Relaxed structures: P-4m2 InGaP2(001) [zincblende (100)] on I4/mcm AgAuF4(100)

4 cells of InGaP2(001) on 1 of AgAuF4(100), with [1-10] along [010]; the film is strained by −0.2% and −4.2% in the plane and +2.2% along its normal. The learned potential PET-MAD placed the film on the substrate, for up to three pairs of terminations. DFT then relaxed up to 6 Å on each side of the interface, with the rest of the substrate held and the rest of the film rigid, and the same atoms of each slab alone.

The interface (16 Ag, 16 Au, 64 F, 16 Ga, 16 In and 32 P atoms), relaxed in r2SCAN+rVV10:
160
Lattice="5.6233 0 0 0 10.8029 0 0 0 57.6" pbc="T T F"
F 4.431 1.355 6.516
F 1.191 4.026 6.518
F 1.2 6.756 6.515
F 4.446 9.42 6.519
Au 0.156 5.396 7.409
Au 5.474 10.796 7.408
Ag 2.811 2.695 7.489
Ag 2.811 8.097 7.497
F 0.91 1.361 8.316
F 4.703 4.039 8.318
F 4.717 6.763 8.317
F 0.927 9.444 8.321
F 3.752 1.381 9.369
F 1.873 4.013 9.371
F 1.869 6.78 9.371
F 3.756 9.418 9.375
Au 2.776 0 10.338
Ag 5.623 2.698 10.281
Au 2.847 5.399 10.337
Ag 0.002 8.1 10.279
F 1.805 1.383 11.305
F 3.823 4.02 11.306
F 3.82 6.782 11.303
F 1.8 9.424 11.307
F 4.64 1.384 12.206
F 0.983 4.018 12.206
F 0.983 6.785 12.206
F 4.64 9.419 12.206
Au 0 0 13.189
Ag 2.812 2.701 13.189
Au 0 5.401 13.189
Ag 2.812 8.102 13.189
F 0.983 1.384 14.173
F 4.64 4.018 14.173
F 4.64 6.785 14.173
F 0.983 9.419 14.173
F 3.795 1.384 15.018
F 1.828 4.018 15.018
F 1.828 6.785 15.018
F 3.795 9.419 15.018
Au 2.812 0 16.001
Ag 0 2.701 16.001
Au 2.812 5.401 16.001
Ag 0 8.102 16.001
F 1.828 1.384 16.984
F 3.795 4.018 16.984
F 3.795 6.785 16.984
F 1.828 9.419 16.984
F 4.64 1.384 17.829
F 0.983 4.018 17.829
F 0.983 6.785 17.829
F 4.64 9.419 17.829
Au 0 0 18.813
Ag 2.812 2.701 18.813
Au 0 5.401 18.813
Ag 2.812 8.102 18.813
F 0.983 1.384 19.796
F 4.64 4.018 19.796
F 4.64 6.785 19.796
F 0.983 9.419 19.796
F 3.795 1.384 20.641
F 1.828 4.018 20.641
F 1.828 6.785 20.641
F 3.795 9.419 20.641
Au 2.812 0 21.624
Ag 0 2.701 21.624
Au 2.812 5.401 21.624
Ag 0 8.102 21.624
F 1.828 1.384 22.608
F 3.795 4.018 22.608
F 3.795 6.785 22.608
F 1.828 9.419 22.608
F 4.482 1.365 23.459
F 4.595 9.407 23.457
F 1.311 6.649 23.666
F 0.668 3.967 23.828
Au 5.525 0.019 24.406
Ag 2.661 2.694 24.528
Au 5.492 5.638 24.465
Ag 2.762 8.248 24.686
F 4.794 7.319 25.096
F 0.811 1.496 25.248
F 3.952 4.69 25.208
F 0.985 9.552 25.412
Ag 4.831 2.82 26.258
F 2.93 0.713 26.485
F 0.918 7.324 27.121
F 4.132 9.16 27.099
F 3.635 6.554 27.18
F 1.486 3.132 27.335
F 5.411 0.773 27.612
Ag 1.667 9.854 27.721
Ga 4.924 7.695 27.768
F 4.893 4.256 28.114
Au 3.655 1.133 28.412
Ga 0.624 3.272 28.932
Au 2.727 5.755 28.902
F 1.934 1.51 29.34
P 1.11 9.304 30.026
P 5.055 7.835 30.115
P 4.741 1.951 30.24
P 1.688 4.604 30.439
In 2.987 8.519 31.561
In 0.272 0.243 31.673
In 3.083 3.069 31.773
In 0.119 5.964 31.752
P 1.602 1.709 33.268
P 4.437 4.502 33.316
P 1.66 7.2 33.301
P 4.368 9.844 33.274
Ga 3.024 0.42 34.62
Ga 0.213 3.121 34.62
Ga 3.024 5.821 34.62
Ga 0.213 8.522 34.62
P 4.427 1.774 35.955
P 1.615 4.474 35.955
P 4.427 7.175 35.955
P 1.615 9.876 35.955
In 0.21 0.424 37.539
In 3.022 3.125 37.539
In 0.21 5.826 37.539
In 3.022 8.526 37.539
P 1.618 1.772 39.122
P 4.43 4.473 39.122
P 1.618 7.174 39.122
P 4.43 9.874 39.122
Ga 3.024 0.42 40.458
Ga 0.213 3.121 40.458
Ga 3.024 5.821 40.458
Ga 0.213 8.522 40.458
P 4.427 1.774 41.793
P 1.615 4.474 41.793
P 4.427 7.175 41.793
P 1.615 9.876 41.793
In 0.21 0.424 43.377
In 3.022 3.125 43.377
In 0.21 5.826 43.377
In 3.022 8.526 43.377
P 1.618 1.772 44.959
P 4.43 4.473 44.959
P 1.618 7.174 44.959
P 4.43 9.874 44.959
Ga 3.024 0.42 46.296
Ga 0.213 3.121 46.296
Ga 3.024 5.821 46.296
Ga 0.213 8.522 46.296
P 4.432 1.768 47.618
P 1.611 4.482 47.62
P 4.432 7.17 47.618
P 1.611 9.883 47.62
In 0.21 0.424 49.231
In 3.025 3.124 49.198
In 0.21 5.826 49.231
In 3.025 8.525 49.198
P 1.467 1.946 50.886
P 4.586 4.296 50.887
P 1.467 7.348 50.886
P 4.586 9.698 50.887
Ga 3.022 0.417 50.996
Ga 3.022 5.819 50.996

The strained slab of P-4m2 InGaP2(001) [zincblende (100)] alone (16 Ga, 16 In and 32 P atoms), relaxed in r2SCAN+rVV10:
64
Lattice="5.6233 0 0 0 10.8029 0 0 0 34.56" pbc="T T F"
Ga 5.553 3.044 6.743
Ga 5.554 8.446 6.741
P 3.991 1.52 6.855
P 1.488 4.571 6.855
P 3.991 6.922 6.852
P 1.49 9.973 6.855
In 5.548 0.343 8.541
In 2.737 3.044 8.508
In 5.546 5.746 8.541
In 2.738 8.445 8.508
P 1.338 1.696 10.117
P 4.139 4.383 10.118
P 1.339 7.099 10.117
P 4.139 9.785 10.118
Ga 2.738 0.338 11.442
Ga 5.55 3.039 11.442
Ga 2.738 5.74 11.442
Ga 5.55 8.44 11.442
P 4.141 1.692 12.777
P 1.329 4.393 12.777
P 4.141 7.093 12.777
P 1.329 9.794 12.777
In 5.548 0.342 14.361
In 2.736 3.043 14.361
In 5.548 5.744 14.361
In 2.736 8.444 14.361
P 1.332 1.69 15.944
P 4.144 4.391 15.944
P 1.332 7.092 15.944
P 4.144 9.793 15.944
Ga 2.738 0.338 17.28
Ga 5.55 3.039 17.28
Ga 2.738 5.74 17.28
Ga 5.55 8.44 17.28
P 4.141 1.692 18.615
P 1.329 4.393 18.615
P 4.141 7.093 18.615
P 1.329 9.794 18.615
In 5.548 0.342 20.199
In 2.736 3.043 20.199
In 5.548 5.744 20.199
In 2.736 8.444 20.199
P 1.332 1.69 21.782
P 4.144 4.391 21.782
P 1.332 7.092 21.782
P 4.144 9.793 21.782
Ga 2.738 0.338 23.118
Ga 5.55 3.039 23.118
Ga 2.738 5.74 23.118
Ga 5.55 8.44 23.118
P 4.146 1.687 24.44
P 1.325 4.4 24.443
P 4.146 7.088 24.44
P 1.325 9.802 24.443
In 2.739 3.042 26.02
In 2.739 8.444 26.02
In 5.548 0.343 26.053
In 5.548 5.744 26.053
P 1.181 1.865 27.708
P 4.3 4.215 27.709
P 1.181 7.266 27.708
P 4.3 9.616 27.709
Ga 2.736 0.336 27.819
Ga 2.736 5.737 27.819

The interface (16 Ag, 16 Au, 64 F, 16 Ga, 16 In and 32 P atoms), relaxed in r2SCAN+rVV10:
160
Lattice="5.6233 0 0 0 10.8029 0 0 0 60.48" pbc="T T F"
F 4.431 1.355 7.669
F 1.191 4.026 7.672
F 1.2 6.756 7.668
F 4.446 9.42 7.672
Ag 2.811 2.695 8.642
Au 0.156 5.396 8.562
Au 5.474 10.796 8.561
Ag 2.811 8.097 8.651
F 0.91 1.361 9.469
F 4.703 4.039 9.471
F 4.717 6.763 9.47
F 0.927 9.444 9.475
F 3.752 1.381 10.523
F 1.873 4.013 10.524
F 1.869 6.78 10.525
F 3.756 9.418 10.528
Ag 5.623 2.698 11.435
Ag 0.002 8.1 11.433
Au 2.776 0 11.491
Au 2.847 5.399 11.49
F 1.805 1.383 12.458
F 3.823 4.02 12.459
F 3.82 6.782 12.457
F 1.8 9.424 12.461
F 4.64 1.384 13.36
F 0.983 4.018 13.36
F 0.983 6.785 13.36
F 4.64 9.419 13.36
Au 0 0 14.343
Ag 2.812 2.701 14.343
Au 0 5.401 14.343
Ag 2.812 8.102 14.343
F 0.983 1.384 15.326
F 4.64 4.018 15.326
F 4.64 6.785 15.326
F 0.983 9.419 15.326
F 3.795 1.384 16.171
F 1.828 4.018 16.171
F 1.828 6.785 16.171
F 3.795 9.419 16.171
Au 2.812 0 17.155
Ag 0 2.701 17.155
Au 2.812 5.401 17.155
Ag 0 8.102 17.155
F 1.828 1.384 18.138
F 3.795 4.018 18.138
F 3.795 6.785 18.138
F 1.828 9.419 18.138
F 4.64 1.384 18.983
F 0.983 4.018 18.983
F 0.983 6.785 18.983
F 4.64 9.419 18.983
Au 0 0 19.966
Ag 2.812 2.701 19.966
Au 0 5.401 19.966
Ag 2.812 8.102 19.966
F 0.983 1.384 20.95
F 4.64 4.018 20.95
F 4.64 6.785 20.95
F 0.983 9.419 20.95
F 3.795 1.384 21.795
F 1.828 4.018 21.795
F 1.828 6.785 21.795
F 3.795 9.419 21.795
Au 2.812 0 22.778
Ag 0 2.701 22.778
Au 2.812 5.401 22.778
Ag 0 8.102 22.778
F 1.828 1.384 23.761
F 3.795 4.018 23.761
F 3.795 6.785 23.761
F 1.828 9.419 23.761
F 1.012 6.781 24.63
F 4.458 9.391 24.645
F 4.731 1.35 24.695
F 1.06 4.002 24.707
Au 0.014 5.402 25.58
Au 5.593 10.646 25.597
Ag 2.864 2.685 25.747
Ag 2.705 8.018 25.741
F 1.22 1.041 26.509
F 4.624 4.034 26.499
F 4.562 6.743 26.486
F 0.768 9.164 26.564
F 3.534 9.435 27.416
F 4.103 1.354 27.766
Ag 0.442 2.759 27.822
F 2.295 4.23 27.794
F 1.694 7.083 28.185
Ag 5.165 8.021 28.384
Au 2.833 0.066 28.637
F 1.479 9.614 29.554
F 1.987 1.63 29.664
F 5.393 3.776 29.762
Au 2.876 4.669 29.757
F 3.743 7.99 30.118
In 1.779 7.526 30.185
In 1.101 2.962 31.079
P 3.835 10.549 31.927
P 2.971 4.437 32.028
P 0.166 6.922 31.975
P 5.463 1.239 32.398
Ga 4.743 8.667 33.208
Ga 1.926 0.357 33.404
Ga 1.738 5.966 33.394
Ga 4.469 3.144 33.455
P 0.355 4.504 34.713
P 3.258 7.305 34.654
P 3.11 1.82 34.804
P 0.45 9.886 34.754
In 4.591 0.466 36.318
In 1.78 3.167 36.318
In 4.591 5.868 36.318
In 1.78 8.568 36.318
P 0.376 1.814 37.9
P 3.188 4.515 37.9
P 0.376 7.216 37.9
P 3.188 9.916 37.9
Ga 1.782 0.462 39.237
Ga 4.594 3.163 39.237
Ga 1.782 5.863 39.237
Ga 4.594 8.564 39.237
P 3.184 1.816 40.571
P 0.373 4.517 40.571
P 3.184 7.217 40.571
P 0.373 9.918 40.571
In 4.591 0.466 42.156
In 1.78 3.167 42.156
In 4.591 5.868 42.156
In 1.78 8.568 42.156
P 0.376 1.814 43.738
P 3.188 4.515 43.738
P 0.376 7.216 43.738
P 3.188 9.916 43.738
Ga 1.782 0.462 45.075
Ga 4.594 3.163 45.075
Ga 1.782 5.863 45.075
Ga 4.594 8.564 45.075
P 3.184 1.816 46.409
P 0.373 4.517 46.409
P 3.184 7.217 46.409
P 0.373 9.918 46.409
In 4.591 0.466 47.994
In 1.78 3.167 47.994
In 4.591 5.868 47.994
In 1.78 8.568 47.994
P 0.37 1.799 49.573
P 3.194 4.533 49.572
P 0.37 7.2 49.573
P 3.194 9.934 49.572
Ga 1.779 0.464 50.947
Ga 4.592 3.162 50.917
Ga 1.779 5.865 50.947
Ga 4.592 8.563 50.917
P 2.917 2.106 52.343
P 0.644 4.224 52.344
P 2.917 7.508 52.343
P 0.644 9.625 52.344
In 4.583 0.456 52.734
In 4.583 5.857 52.734

The strained slab of P-4m2 InGaP2(001) [zincblende (100)] alone (16 Ga, 16 In and 32 P atoms), relaxed in r2SCAN+rVV10:
64
Lattice="5.6233 0 0 0 10.8029 0 0 0 34.56" pbc="T T F"
In 1.777 3.16 6.684
In 1.776 8.561 6.686
P 0.108 1.522 7.093
P 3.444 4.799 7.093
P 0.107 6.922 7.095
P 3.443 10.201 7.096
Ga 1.774 0.46 8.522
Ga 4.586 3.16 8.492
Ga 1.775 5.859 8.522
Ga 4.586 8.561 8.493
P 3.176 1.823 9.861
P 0.371 4.497 9.861
P 3.176 7.224 9.861
P 0.371 9.898 9.861
In 4.583 0.457 11.444
In 1.772 3.158 11.444
In 4.583 5.859 11.444
In 1.772 8.559 11.444
P 0.368 1.805 13.027
P 3.179 4.506 13.027
P 0.368 7.207 13.027
P 3.179 9.907 13.027
Ga 1.774 0.453 14.363
Ga 4.585 3.154 14.363
Ga 1.774 5.854 14.363
Ga 4.585 8.555 14.363
P 3.176 1.807 15.698
P 0.364 4.508 15.698
P 3.176 7.208 15.698
P 0.364 9.909 15.698
In 4.583 0.457 17.282
In 1.772 3.158 17.282
In 4.583 5.859 17.282
In 1.772 8.559 17.282
P 0.368 1.805 18.864
P 3.179 4.506 18.864
P 0.368 7.207 18.864
P 3.179 9.907 18.864
Ga 1.774 0.453 20.201
Ga 4.585 3.154 20.201
Ga 1.774 5.854 20.201
Ga 4.585 8.555 20.201
P 3.176 1.807 21.536
P 0.364 4.508 21.536
P 3.176 7.208 21.536
P 0.364 9.909 21.536
In 4.583 0.457 23.12
In 1.772 3.158 23.12
In 4.583 5.859 23.12
In 1.772 8.559 23.12
P 0.362 1.79 24.699
P 3.186 4.524 24.699
P 0.362 7.191 24.699
P 3.186 9.925 24.699
Ga 4.584 3.152 26.044
Ga 4.584 8.554 26.044
Ga 1.771 0.455 26.073
Ga 1.771 5.856 26.073
P 2.908 2.097 27.469
P 0.636 4.215 27.47
P 2.908 7.499 27.469
P 0.636 9.616 27.47
In 4.575 0.447 27.86
In 4.575 5.848 27.86
